Relaxed crystal structures

Ca6PbBiO2 (Fm-3m), relaxed in r2SCAN:
{"group": "Fm-3m", "cell": {"a": 9.677}, "sites": [["Pb", "4a", 0, 0, 0], ["Bi", "4b", 0.5, 0.5, 0.5], ["O", "8c", 0.25, 0.25, 0.25], ["Ca", "24d", 0, 0.25, 0.25]]}

LiCa2ReH6 (Fm-3m), relaxed in r2SCAN:
{"group": "Fm-3m", "cell": {"a": 7.321}, "sites": [["Ca", "8c", 0.25, 0.25, 0.25], ["Re", "4a", 0, 0, 0], ["Li", "4b", 0.5, 0.5, 0.5], ["H", "24e", 0.2425, 0, 0]]}

Ca6HgPbO2 (Fm-3m), relaxed in r2SCAN:
{"group": "Fm-3m", "cell": {"a": 9.651}, "sites": [["Pb", "4a", 0, 0, 0], ["Hg", "4b", 0.5, 0.5, 0.5], ["O", "8c", 0.25, 0.25, 0.25], ["Ca", "24d", 0, 0.25, 0.25]]}

Ca6HgPoO2 (Fm-3m), relaxed in r2SCAN:
{"group": "Fm-3m", "cell": {"a": 9.681}, "sites": [["Po", "4a", 0, 0, 0], ["Hg", "4b", 0.5, 0.5, 0.5], ["O", "8c", 0.25, 0.25, 0.25], ["Ca", "24d", 0, 0.25, 0.25]]}

Ba2CaWH6 (Fm-3m), relaxed in r2SCAN:
{"group": "Fm-3m", "cell": {"a": 8.33}, "sites": [["Ba", "8c", 0.25, 0.25, 0.25], ["W", "4a", 0, 0, 0], ["Ca", "4b", 0.5, 0.5, 0.5], ["H", "24e", 0.2274, 0, 0]]}

Cs2CaOsH6 (Fm-3m), relaxed in r2SCAN:
{"group": "Fm-3m", "cell": {"a": 8.471}, "sites": [["Cs", "8c", 0.25, 0.25, 0.25], ["Os", "4a", 0, 0, 0], ["Ca", "4b", 0.5, 0.5, 0.5], ["H", "24e", 0.2098, 0, 0]]}

Ca6PtPbN2 (Fm-3m), relaxed in r2SCAN:
{"group": "Fm-3m", "cell": {"a": 9.645}, "sites": [["Pb", "4a", 0, 0, 0], ["Pt", "4b", 0.5, 0.5, 0.5], ["N", "8c", 0.25, 0.25, 0.25], ["Ca", "24d", 0, 0.25, 0.25]]}

Li2CaAmH6 (Fm-3m), relaxed in r2SCAN:
{"group": "Fm-3m", "cell": {"a": 7.311}, "sites": [["Ca", "4a", 0, 0, 0], ["Am", "4b", 0.5, 0.5, 0.5], ["Li", "8c", 0.25, 0.25, 0.25], ["H", "24d", 0, 0.25, 0.25]]}

Li2CaAmH6 (Fm-3m), relaxed in HSE06:
{"group": "Fm-3m", "cell": {"a": 7.323}, "sites": [["Ca", "4a", 0, 0, 0], ["Am", "4b", 0.5, 0.5, 0.5], ["Li", "8c", 0.25, 0.25, 0.25], ["H", "24d", 0, 0.25, 0.25]]}
